Relaxed structures from a DFT study of the reaction O-H* + SiMe3(OMe) → O-SiMe3* + MeOH (first ligand exchange) on hydroxylated α-Al2O3(0001), with 15.3 bridging OH per nm²

They can include metastable forms and reference structures, such as a clean host or a free molecule. Learned potentials proposed many of the starting structures, and made any amorphous part.

A slab (Al49C4H33O85Si), relaxed in r2SCAN+rVV10 with the first 35 atoms held:
172
Lattice="12.5758 0 0 -6.2879 10.891 0 0 0 25" pbc="T T F"
Al 0.001 0 6
Al 8.085 1.556 6
Al 3.594 3.112 6
Al -0.897 4.668 6
Al 7.187 6.224 6
Al 2.696 7.78 6
Al -1.796 9.335 6
O 11.002 0.59 6.137
O 1.299 1.069 6.137
O 3.871 1.453 6.137
O 6.511 2.146 6.137
O 9.383 2.625 6.137
O -0.621 3.009 6.137
O 2.019 3.702 6.137
O 4.892 4.181 6.137
O 7.464 4.565 6.137
O -2.472 5.258 6.137
O 0.401 5.737 6.137
O 2.972 6.121 6.137
O 5.612 6.814 6.137
O -4.091 7.293 6.137
O -1.519 7.677 6.137
O 1.121 8.369 6.137
O 3.994 8.848 6.137
O 6.565 9.233 6.137
O -3.37 9.925 6.137
O -0.498 10.404 6.137
O 2.074 10.789 6.137
Al 5.391 1.038 7.002
Al 0.899 2.594 7.002
Al 8.984 4.149 7.002
Al 4.492 5.705 7.002
Al 0.001 7.261 7.002
Al -4.491 8.817 7.002
Al 3.594 10.373 7.002
Al 2.696 0.519 7.28
Al 10.78 2.075 7.28
Al 6.289 3.631 7.28
Al 1.798 5.187 7.281
Al -2.694 6.743 7.28
Al 5.39 8.298 7.281
Al 0.899 9.854 7.28
O 4.275 0.065 8.279
O 6.789 0.56 8.277
O 9.599 0.932 8.278
O -0.216 1.62 8.28
O 2.297 2.115 8.278
O 5.107 2.489 8.278
O 7.868 3.177 8.28
O 10.382 3.671 8.277
O 0.615 4.044 8.277
O 3.376 4.733 8.28
O 5.89 5.227 8.277
O 8.699 5.601 8.279
O -1.116 6.289 8.279
O 1.399 6.783 8.277
O 4.207 7.156 8.28
O 6.97 7.845 8.28
O -3.092 8.339 8.278
O -0.283 8.712 8.278
O 2.479 9.4 8.281
O 4.992 9.894 8.279
O -4.775 10.268 8.279
Al 8.087 1.554 9.15
Al 3.595 3.111 9.15
Al -0.896 4.667 9.148
Al -1.794 9.334 9.149
Al 7.187 6.222 9.15
Al 2.695 7.777 9.156
Al -6.287 10.889 9.151
Al 5.389 1.039 9.609
Al 0.897 2.594 9.611
Al 8.981 4.15 9.61
Al 4.486 5.707 9.613
Al -0.001 7.26 9.61
Al -4.494 8.818 9.611
Al 3.591 10.371 9.612
O 8.361 0.121 10.463
O 11.186 0.477 10.469
O 1.112 0.965 10.466
O 3.87 1.677 10.461
O 6.695 2.034 10.467
O 9.196 2.52 10.464
O -0.623 3.229 10.46
O 2.202 3.587 10.471
O 4.708 4.075 10.462
O 7.464 4.789 10.464
O -2.291 5.144 10.469
O 0.211 5.629 10.458
O 2.966 6.343 10.467
O 5.797 6.701 10.468
O 8.299 7.189 10.467
O -1.52 7.901 10.464
O 1.303 8.258 10.468
O 3.805 8.743 10.469
O 6.564 9.456 10.465
O -3.187 9.814 10.468
O -0.684 10.301 10.463
Al 2.696 0.52 11.381
Al 10.779 2.072 11.382
Al 6.291 3.631 11.384
Al 1.79 5.182 11.401
Al -2.692 6.74 11.385
Al 5.389 8.297 11.388
Al 0.901 9.852 11.384
Al 12.555 0.022 11.724
Al 8.063 1.577 11.72
Al 3.574 3.134 11.718
Al -0.916 4.68 11.715
Al 7.165 6.244 11.72
Al 2.669 7.791 11.733
Al -1.819 9.358 11.718
O 6.942 0.443 12.612
H 4.827 0.6 12.644
O 9.604 1.099 12.568
O -0.421 1.544 12.631
O 2.457 1.997 12.616
O 5.116 2.654 12.566
O 7.663 3.097 12.628
O -2.045 3.551 12.606
O 0.613 4.223 12.582
O 3.177 4.653 12.619
O 6.045 5.11 12.611
H 3.917 5.282 12.646
O 8.706 5.773 12.578
O -1.313 6.211 12.619
O 1.533 6.668 12.6
H -0.547 6.812 12.608
O 4.217 7.32 12.566
O 6.766 7.765 12.63
O -2.939 8.223 12.612
H 7.517 8.383 12.648
O -0.279 8.891 12.572
O 2.272 9.319 12.631
O 5.143 9.779 12.612
O -4.766 10.437 12.568
O -2.217 10.879 12.628
H 0.325 2.168 12.657
H 8.418 3.709 12.656
H 3.028 9.931 12.65
H 7.351 0.155 13.431
H 2.884 1.681 13.416
H -1.631 3.253 13.42
H 6.453 4.819 13.43
H -2.534 7.946 13.437
H 5.542 9.486 13.435
H 9.768 1.372 13.47
H 5.292 2.915 13.469
H 0.738 4.567 13.475
H 8.838 6.084 13.473
H 1.796 6.386 13.482
H 4.38 7.558 13.477
H -0.128 9.202 13.464
H -4.604 10.709 13.471
H -0.47 7.524 14.691
H 2.639 3.789 14.751
H -1.906 4.935 14.823
O 1.209 5.142 15.256
H 1.236 3.077 15.58
C 1.916 3.936 15.553
C -1.587 4.727 15.849
C -0.252 7.473 15.76
H -1.438 3.649 15.955
H 0.652 8.056 15.952
Si -0.036 5.689 16.223
H -1.08 7.931 16.306
H 2.431 4.017 16.514
H -2.401 5.009 16.523
C 0.446 5.484 18.016
H 1.405 5.961 18.229
H 0.52 4.434 18.304
H -0.303 5.947 18.663

A slab (Al49C4H33O85Si), relaxed in r2SCAN+rVV10 with the first 35 atoms held:
172
Lattice="12.5758 0 0 -6.2879 10.891 0 0 0 25" pbc="T T F"
Al 0.001 0 6
Al 8.085 1.556 6
Al 3.594 3.112 6
Al -0.897 4.668 6
Al 7.187 6.224 6
Al 2.696 7.78 6
Al -1.796 9.335 6
O 11.002 0.59 6.137
O 1.299 1.069 6.137
O 3.871 1.453 6.137
O 6.511 2.146 6.137
O 9.383 2.625 6.137
O -0.621 3.009 6.137
O 2.019 3.702 6.137
O 4.892 4.181 6.137
O 7.464 4.565 6.137
O -2.472 5.258 6.137
O 0.401 5.737 6.137
O 2.972 6.121 6.137
O 5.612 6.814 6.137
O -4.091 7.293 6.137
O -1.519 7.677 6.137
O 1.121 8.369 6.137
O 3.994 8.848 6.137
O 6.565 9.233 6.137
O -3.37 9.925 6.137
O -0.498 10.404 6.137
O 2.074 10.789 6.137
Al 5.391 1.038 7.002
Al 0.899 2.594 7.002
Al 8.984 4.149 7.002
Al 4.492 5.705 7.002
Al 0.001 7.261 7.002
Al -4.491 8.817 7.002
Al 3.594 10.373 7.002
Al 2.695 0.519 7.28
Al 10.78 2.075 7.281
Al 6.289 3.631 7.281
Al 1.797 5.187 7.281
Al -2.694 6.743 7.28
Al 5.39 8.298 7.281
Al 0.899 9.854 7.281
O 4.276 0.066 8.28
O 6.789 0.559 8.278
O 9.598 0.932 8.279
O -0.216 1.621 8.28
O 2.298 2.114 8.278
O 5.107 2.488 8.279
O 7.868 3.177 8.281
O 10.382 3.67 8.277
O 0.615 4.043 8.277
O 3.377 4.733 8.281
O 5.891 5.227 8.278
O 8.699 5.601 8.278
O -1.115 6.29 8.279
O 1.399 6.784 8.278
O 4.208 7.156 8.28
O 6.97 7.845 8.281
O -3.092 8.339 8.278
O -0.283 8.713 8.278
O 2.479 9.4 8.282
O 4.992 9.894 8.279
O -4.775 10.268 8.279
Al 3.594 3.111 9.15
Al -0.897 4.667 9.149
Al -1.794 9.334 9.148
Al 8.087 1.554 9.151
Al 7.187 6.222 9.15
Al 2.696 7.778 9.155
Al -6.287 10.89 9.151
Al 5.389 1.039 9.61
Al 0.895 2.595 9.611
Al 8.981 4.149 9.61
Al 4.487 5.707 9.613
Al -0.001 7.26 9.61
Al -4.495 8.818 9.61
Al 3.591 10.372 9.613
O 8.361 0.12 10.466
O 11.185 0.478 10.469
O 1.112 0.965 10.466
O 3.87 1.677 10.463
O 6.696 2.033 10.469
O 9.197 2.52 10.467
O -0.624 3.23 10.462
O 2.201 3.587 10.47
O 4.709 4.075 10.462
O 7.464 4.789 10.464
O -2.29 5.144 10.465
O 0.213 5.627 10.456
O 2.968 6.344 10.465
O 5.796 6.701 10.47
O 8.298 7.188 10.465
O -1.52 7.904 10.461
O 1.301 8.258 10.472
O 3.806 8.743 10.469
O 6.564 9.457 10.464
O -3.187 9.816 10.466
O -0.684 10.302 10.467
Al 2.695 0.52 11.384
Al 10.78 2.075 11.388
Al 6.292 3.631 11.384
Al 1.79 5.181 11.398
Al -2.693 6.741 11.38
Al 5.391 8.297 11.388
Al 0.9 9.851 11.388
Al 12.554 0.024 11.722
Al 8.064 1.576 11.723
Al 3.575 3.134 11.718
Al -0.913 4.682 11.717
Al 7.166 6.245 11.722
Al 2.672 7.791 11.729
Al -1.821 9.357 11.716
O 6.945 0.441 12.619
H 4.823 0.602 12.644
O 9.605 1.101 12.57
O -0.423 1.545 12.629
O 2.456 2.001 12.617
O 5.116 2.654 12.566
O 7.664 3.098 12.629
O -2.043 3.559 12.614
O 0.616 4.225 12.585
O 3.179 4.658 12.612
O 6.046 5.11 12.613
H 3.921 5.285 12.638
O 8.709 5.771 12.571
O -1.311 6.221 12.598
O 1.533 6.669 12.594
H -0.552 6.83 12.607
O 4.217 7.322 12.57
O 6.766 7.766 12.629
O -2.948 8.226 12.604
H 7.52 8.38 12.647
O -0.286 8.89 12.584
O 2.274 9.318 12.63
O 5.145 9.779 12.613
O -4.768 10.44 12.57
O -2.218 10.878 12.629
H 0.323 2.169 12.659
H 8.419 3.71 12.651
H 3.03 9.929 12.652
H 7.366 0.15 13.432
H 2.873 1.69 13.425
H -1.63 3.277 13.435
H 6.456 4.818 13.431
H -2.564 7.955 13.441
H 5.555 9.49 13.431
H 9.774 1.37 13.472
H 5.295 2.917 13.468
H 0.739 4.518 13.497
H 8.867 6.041 13.476
H 1.795 6.361 13.467
H 4.38 7.581 13.476
H -0.172 9.228 13.472
H -4.609 10.714 13.472
H 2.732 3.956 14.831
H -1.449 6.345 14.754
H 1.31 8.22 14.803
O 1.18 5.19 15.301
C 2.384 4.529 15.689
C -1.322 6.376 15.841
C 1.299 8.006 15.876
H 3.167 5.249 15.956
H -1.815 7.268 16.237
H 2.338 8.021 16.218
H -1.821 5.5 16.263
Si 0.486 6.371 16.259
H 0.782 8.826 16.385
H 2.203 3.87 16.542
C 0.756 5.936 18.056
H 0.357 4.947 18.292
H 1.812 5.948 18.334
H 0.242 6.658 18.696

A slab (Al49C4H33O85Si), relaxed in r2SCAN+rVV10 with the first 35 atoms held:
172
Lattice="12.5758 0 0 -6.2879 10.891 0 0 0 25" pbc="T T F"
Al 0.001 0 6
Al 8.085 1.556 6
Al 3.594 3.112 6
Al -0.897 4.668 6
Al 7.187 6.224 6
Al 2.696 7.78 6
Al -1.796 9.335 6
O 11.002 0.59 6.137
O 1.299 1.069 6.137
O 3.871 1.453 6.137
O 6.511 2.146 6.137
O 9.383 2.625 6.137
O -0.621 3.009 6.137
O 2.019 3.702 6.137
O 4.892 4.181 6.137
O 7.464 4.565 6.137
O -2.472 5.258 6.137
O 0.401 5.737 6.137
O 2.972 6.121 6.137
O 5.612 6.814 6.137
O -4.091 7.293 6.137
O -1.519 7.677 6.137
O 1.121 8.369 6.137
O 3.994 8.848 6.137
O 6.565 9.233 6.137
O -3.37 9.925 6.137
O -0.498 10.404 6.137
O 2.074 10.789 6.137
Al 5.391 1.038 7.002
Al 0.899 2.594 7.002
Al 8.984 4.149 7.002
Al 4.492 5.705 7.002
Al 0.001 7.261 7.002
Al -4.491 8.817 7.002
Al 3.594 10.373 7.002
Al 2.695 0.519 7.281
Al 10.78 2.075 7.28
Al 6.288 3.631 7.28
Al 1.798 5.186 7.281
Al -2.694 6.743 7.28
Al 5.391 8.299 7.281
Al 0.899 9.854 7.28
O 4.276 0.065 8.279
O 6.789 0.56 8.277
O 9.598 0.933 8.278
O -0.217 1.622 8.28
O 2.297 2.116 8.278
O 5.107 2.489 8.279
O 7.868 3.177 8.28
O 10.382 3.671 8.278
O 0.615 4.045 8.277
O 3.378 4.733 8.28
O 5.891 5.227 8.278
O 8.699 5.6 8.279
O -1.114 6.289 8.28
O 1.4 6.783 8.278
O 4.208 7.156 8.279
O 6.97 7.844 8.281
O -3.092 8.337 8.277
O -0.283 8.712 8.278
O 2.479 9.4 8.281
O 4.992 9.894 8.279
O -4.776 10.267 8.277
Al 8.086 1.554 9.149
Al -0.896 4.667 9.149
Al -1.796 9.334 9.149
Al 0.002 -0.001 9.152
Al 3.595 3.111 9.153
Al 7.188 6.222 9.152
Al 2.697 7.778 9.151
Al 5.386 1.039 9.611
Al 0.898 2.593 9.61
Al 8.98 4.151 9.61
Al 4.49 5.704 9.611
Al -0.002 7.262 9.61
Al -4.494 8.818 9.611
Al 3.592 10.373 9.611
O 8.362 0.121 10.463
O 11.185 0.476 10.47
O 1.108 0.959 10.459
O 3.868 1.678 10.46
O 6.695 2.032 10.469
O 9.197 2.521 10.465
O -0.621 3.234 10.463
O 2.202 3.594 10.465
O 4.704 4.076 10.469
O 7.461 4.788 10.465
O -2.289 5.147 10.468
O 0.214 5.634 10.466
O 2.972 6.344 10.465
O 5.796 6.701 10.47
O 8.297 7.187 10.466
O -1.52 7.9 10.463
O 1.305 8.256 10.47
O 3.807 8.744 10.467
O 6.564 9.455 10.467
O -3.188 9.812 10.462
O -0.681 10.299 10.461
Al 2.691 0.518 11.39
Al 10.781 2.073 11.38
Al 6.288 3.628 11.386
Al 1.799 5.183 11.385
Al -2.695 6.743 11.386
Al 5.392 8.297 11.387
Al 0.899 9.852 11.384
Al 12.561 0.018 11.727
Al 8.064 1.577 11.72
Al 3.568 3.122 11.727
Al -0.922 4.691 11.718
Al 7.163 6.243 11.724
Al 2.674 7.799 11.721
Al -1.819 9.358 11.716
O 6.951 0.44 12.618
H 4.799 0.622 12.626
O 9.607 1.102 12.569
O -0.418 1.551 12.617
O 2.426 2.004 12.575
H 0.342 2.161 12.612
O 5.116 2.648 12.567
O 7.662 3.096 12.63
O -2.045 3.556 12.609
H 8.414 3.713 12.65
O 0.616 4.22 12.578
O 3.173 4.648 12.635
O 6.038 5.109 12.612
O 8.705 5.767 12.568
O -1.322 6.211 12.629
O 1.554 6.664 12.614
O 4.214 7.325 12.571
O 6.765 7.765 12.63
O -2.943 8.225 12.608
O -0.279 8.884 12.573
O 2.275 9.321 12.628
O 5.147 9.779 12.619
H 3.03 9.933 12.648
O -4.767 10.443 12.583
O -2.223 10.879 12.605
H 3.928 5.262 12.65
H -0.572 6.831 12.652
H 7.517 8.382 12.653
H 7.381 0.132 13.421
H -1.633 3.268 13.427
H 6.433 4.823 13.439
H 1.97 6.38 13.432
H -2.543 7.94 13.433
H 5.565 9.484 13.431
H 9.759 1.384 13.471
H 2.647 1.725 13.473
H 5.286 2.911 13.471
H 0.757 4.543 13.467
H 8.872 6.033 13.472
H 4.377 7.603 13.472
H -0.129 9.179 13.471
H -4.546 10.693 13.484
H 5.505 0.742 14.708
H 0.377 1.482 14.832
H 3.865 3.627 14.971
O 2.338 1.115 15.306
H -1.627 10.264 15.418
H 1.247 2.888 15.469
C 5.052 0.371 15.628
C 1.114 1.804 15.568
C 4.095 3.29 15.988
Si 3.686 1.478 16.224
H 5.157 3.476 16.176
H 5.83 0.289 16.392
H 0.75 1.581 16.575
H 3.531 3.929 16.671
C 3.308 1.137 18.021
H 3.023 0.094 18.173
H 2.501 1.766 18.403
H 4.19 1.332 18.637

A slab (Al49C4H33O85Si), relaxed in r2SCAN+rVV10 with the first 35 atoms held:
172
Lattice="12.5758 0 0 -6.2879 10.891 0 0 0 25" pbc="T T F"
Al 0.001 0 6
Al 8.085 1.556 6
Al 3.594 3.112 6
Al -0.897 4.668 6
Al 7.187 6.224 6
Al 2.696 7.78 6
Al -1.796 9.335 6
O 11.002 0.59 6.137
O 1.299 1.069 6.137
O 3.871 1.453 6.137
O 6.511 2.146 6.137
O 9.383 2.625 6.137
O -0.621 3.009 6.137
O 2.019 3.702 6.137
O 4.892 4.181 6.137
O 7.464 4.565 6.137
O -2.472 5.258 6.137
O 0.401 5.737 6.137
O 2.972 6.121 6.137
O 5.612 6.814 6.137
O -4.091 7.293 6.137
O -1.519 7.677 6.137
O 1.121 8.369 6.137
O 3.994 8.848 6.137
O 6.565 9.233 6.137
O -3.37 9.925 6.137
O -0.498 10.404 6.137
O 2.074 10.788 6.137
Al 5.39 1.038 7.002
Al 0.899 2.594 7.002
Al 8.984 4.149 7.002
Al 4.492 5.705 7.002
Al 0.001 7.261 7.002
Al -4.49 8.817 7.002
Al 3.594 10.373 7.002
Al 2.695 0.519 7.28
Al 10.78 2.075 7.281
Al 6.289 3.631 7.28
Al 1.798 5.187 7.281
Al -2.694 6.743 7.281
Al 5.39 8.298 7.282
Al 0.899 9.854 7.281
O 4.275 0.066 8.28
O 6.789 0.56 8.278
O 9.599 0.933 8.279
O -0.216 1.62 8.28
O 2.298 2.115 8.278
O 5.107 2.489 8.278
O 7.869 3.177 8.28
O 10.382 3.671 8.278
O 0.615 4.044 8.278
O 3.376 4.733 8.28
O 5.891 5.227 8.277
O 8.699 5.601 8.279
O -1.116 6.289 8.279
O 1.399 6.783 8.278
O 4.207 7.156 8.281
O 6.971 7.845 8.281
O -3.092 8.339 8.279
O -0.283 8.712 8.278
O 2.479 9.4 8.281
O 4.992 9.894 8.279
O -4.774 10.268 8.279
Al 8.087 1.554 9.15
Al 3.595 3.111 9.149
Al -0.895 4.668 9.149
Al -1.794 9.334 9.149
Al 7.187 6.222 9.151
Al 2.695 7.777 9.157
Al -6.287 10.889 9.151
Al 5.389 1.039 9.61
Al 0.897 2.595 9.611
Al 8.981 4.15 9.61
Al 4.486 5.707 9.613
Al -0.001 7.261 9.611
Al -4.494 8.818 9.611
Al 3.591 10.371 9.612
O 8.361 0.121 10.463
O 11.186 0.477 10.47
O 1.112 0.965 10.467
O 3.87 1.677 10.462
O 6.696 2.034 10.467
O 9.197 2.52 10.464
O -0.623 3.229 10.461
O 2.202 3.588 10.471
O 4.708 4.075 10.462
O 7.464 4.789 10.464
O -2.29 5.144 10.47
O 0.211 5.629 10.459
O 2.966 6.343 10.466
O 5.797 6.701 10.468
O 8.3 7.189 10.467
O -1.52 7.901 10.464
O 1.304 8.258 10.468
O 3.806 8.743 10.47
O 6.564 9.456 10.465
O -3.187 9.814 10.468
O -0.684 10.302 10.464
Al 2.696 0.52 11.382
Al 10.78 2.072 11.383
Al 6.291 3.631 11.383
Al 1.791 5.183 11.4
Al -2.692 6.74 11.385
Al 5.389 8.297 11.389
Al 0.901 9.852 11.384
Al 12.555 0.022 11.724
Al 8.063 1.576 11.721
Al 3.575 3.134 11.717
Al -0.916 4.68 11.717
Al 7.165 6.245 11.72
Al 2.669 7.791 11.733
Al -1.819 9.358 11.719
O 6.941 0.444 12.612
H 4.827 0.6 12.645
O 9.604 1.1 12.569
O -0.421 1.544 12.631
O 2.457 1.999 12.616
O 5.116 2.654 12.566
O 7.664 3.097 12.629
O -2.043 3.551 12.61
O 0.614 4.223 12.584
O 3.179 4.655 12.616
O 6.046 5.11 12.612
H 3.918 5.286 12.642
O 8.707 5.772 12.577
O -1.313 6.211 12.62
O 1.532 6.668 12.597
H -0.547 6.812 12.606
O 4.217 7.319 12.566
O 6.766 7.765 12.63
O -2.941 8.224 12.611
H 7.517 8.382 12.649
O -0.279 8.891 12.571
O 2.272 9.319 12.631
O 5.143 9.779 12.612
O -4.767 10.437 12.569
O -2.217 10.879 12.628
H 0.327 2.166 12.658
H 8.418 3.709 12.655
H 3.028 9.931 12.651
H 7.351 0.155 13.432
H 2.881 1.685 13.419
H -1.625 3.249 13.42
H 6.456 4.817 13.429
H -2.538 7.947 13.438
H 5.539 9.486 13.436
H 9.766 1.376 13.47
H 5.294 2.917 13.468
H 0.744 4.567 13.476
H 8.844 6.077 13.474
H 1.784 6.391 13.485
H 4.379 7.552 13.479
H -0.127 9.196 13.465
H -4.605 10.71 13.472
H 2.703 3.863 14.741
H -0.538 7.517 14.687
H -1.857 4.887 14.876
O 1.261 5.2 15.252
C 2.008 4.022 15.564
H 1.351 3.149 15.65
C -0.275 7.49 15.746
C -1.507 4.699 15.894
H 0.618 8.103 15.893
H -1.311 3.628 16.003
Si 0.014 5.722 16.23
H -1.094 7.933 16.319
H 2.556 4.151 16.501
H -2.316 4.951 16.585
C 0.533 5.565 18.017
H 1.464 6.104 18.211
H 0.678 4.524 18.314
H -0.234 5.987 18.672

A slab (Al49C3H29O84Si), relaxed in r2SCAN+rVV10 with the first 35 atoms held:
166
Lattice="12.5758 0 0 -6.2879 10.891 0 0 0 25" pbc="T T F"
Al 0.001 0 6
Al 8.085 1.556 6
Al 3.594 3.112 6
Al -0.897 4.668 6
Al 7.187 6.224 6
Al 2.696 7.78 6
Al -1.796 9.335 6
O 11.002 0.59 6.137
O 1.299 1.069 6.137
O 3.871 1.453 6.137
O 6.511 2.146 6.137
O 9.383 2.625 6.137
O -0.621 3.009 6.137
O 2.019 3.702 6.137
O 4.892 4.181 6.137
O 7.464 4.565 6.137
O -2.472 5.258 6.137
O 0.401 5.737 6.137
O 2.972 6.121 6.137
O 5.612 6.814 6.137
O -4.091 7.293 6.137
O -1.519 7.677 6.137
O 1.121 8.369 6.137
O 3.994 8.848 6.137
O 6.565 9.233 6.137
O -3.37 9.925 6.137
O -0.498 10.404 6.137
O 2.074 10.789 6.137
Al 5.391 1.038 7.002
Al 0.899 2.594 7.002
Al 8.984 4.149 7.002
Al 4.492 5.705 7.002
Al 0.001 7.261 7.002
Al -4.491 8.817 7.002
Al 3.594 10.373 7.002
Al 2.695 0.519 7.279
Al 10.78 2.075 7.28
Al 6.289 3.631 7.28
Al 1.798 5.188 7.283
Al -2.694 6.742 7.28
Al 5.39 8.298 7.282
Al 0.9 9.854 7.28
O 4.276 0.065 8.276
O 6.79 0.56 8.276
O 9.598 0.933 8.278
O -0.215 1.622 8.278
O 2.298 2.115 8.276
O 5.107 2.488 8.278
O 7.869 3.177 8.28
O 10.381 3.672 8.275
O 0.617 4.047 8.28
O 3.376 4.736 8.285
O 5.89 5.225 8.273
O 8.7 5.601 8.278
O -1.111 6.287 8.283
O 1.401 6.784 8.285
O 4.202 7.153 8.289
O 6.971 7.845 8.277
O -3.091 8.338 8.275
O -0.28 8.711 8.279
O 2.475 9.401 8.282
O 4.992 9.894 8.277
O -4.774 10.269 8.277
Al 0.002 0.001 9.149
Al 8.087 1.555 9.15
Al 3.595 3.11 9.148
Al -0.896 4.664 9.149
Al 7.184 6.221 9.147
Al -1.793 9.334 9.144
Al 2.692 7.783 9.166
Al 5.391 1.038 9.608
Al 0.899 2.596 9.611
Al 8.982 4.15 9.609
Al 4.483 5.706 9.617
Al 0.001 7.259 9.615
Al -4.493 8.818 9.606
Al 3.591 10.372 9.611
O 8.362 0.12 10.464
O 11.186 0.479 10.465
O 1.113 0.966 10.465
O 3.872 1.672 10.461
O 6.698 2.032 10.466
O 9.198 2.521 10.464
O -0.627 3.235 10.45
O 2.212 3.584 10.463
O 4.712 4.075 10.463
O 7.465 4.787 10.462
O -2.285 5.147 10.466
O 0.225 5.643 10.488
O 2.949 6.338 10.499
O 5.804 6.699 10.452
O 8.299 7.188 10.461
O -1.524 7.898 10.456
O 1.305 8.246 10.49
O 3.8 8.742 10.46
O 6.565 9.459 10.456
O -3.187 9.815 10.461
O -0.682 10.3 10.456
Al 2.695 0.516 11.383
Al 10.783 2.077 11.381
Al 6.295 3.629 11.383
Al 1.808 5.169 11.42
Al -2.699 6.742 11.38
Al 5.394 8.301 11.367
Al 0.904 9.852 11.384
Al 12.553 0.02 11.722
Al 8.065 1.575 11.722
Al 3.583 3.119 11.714
Al -0.918 4.694 11.717
Al 7.163 6.246 11.717
Al -1.82 9.357 11.706
Al 2.675 7.781 11.758
O 0.629 4.205 12.52
O 4.259 7.317 12.502
O -0.279 8.88 12.542
O 6.943 0.439 12.61
H 4.825 0.597 12.645
O 9.608 1.106 12.567
O -0.419 1.546 12.622
O 2.453 1.997 12.613
H 0.339 2.154 12.63
O 5.123 2.648 12.563
O 7.667 3.098 12.627
O -2.036 3.561 12.611
H 8.421 3.71 12.647
O 3.185 4.631 12.623
O 6.046 5.11 12.614
H 3.926 5.259 12.643
O 8.706 5.768 12.564
O -1.32 6.217 12.627
H -0.598 6.867 12.612
O 6.769 7.77 12.618
O -2.946 8.227 12.598
H 7.525 8.381 12.641
O 2.281 9.32 12.636
O 5.138 9.781 12.6
O -4.768 10.436 12.563
O -2.216 10.873 12.623
H 3.042 9.926 12.651
O 1.628 6.683 12.819
H 7.34 0.153 13.436
H 2.857 1.7 13.431
H -1.636 3.266 13.432
H 0.825 4.33 13.446
H 6.462 4.815 13.428
H 4.483 7.436 13.422
H -2.569 7.955 13.438
H -0.158 9.159 13.449
H 5.515 9.477 13.429
H 9.772 1.368 13.472
H 5.284 2.913 13.468
H 8.871 6.03 13.469
H -4.603 10.687 13.471
Si 1.652 6.68 14.468
H -0.568 7.764 14.943
H 1.801 4.205 15.005
H 4.094 6.372 15.019
H 3.639 8.103 15.031
H 0.111 4.783 15.148
H 0.77 8.944 15.083
C 1.164 5.049 15.284
C 3.305 7.088 15.265
C 0.468 7.908 15.258
H 3.164 7.048 16.349
H 0.499 7.752 16.341
H 1.302 5.201 16.359
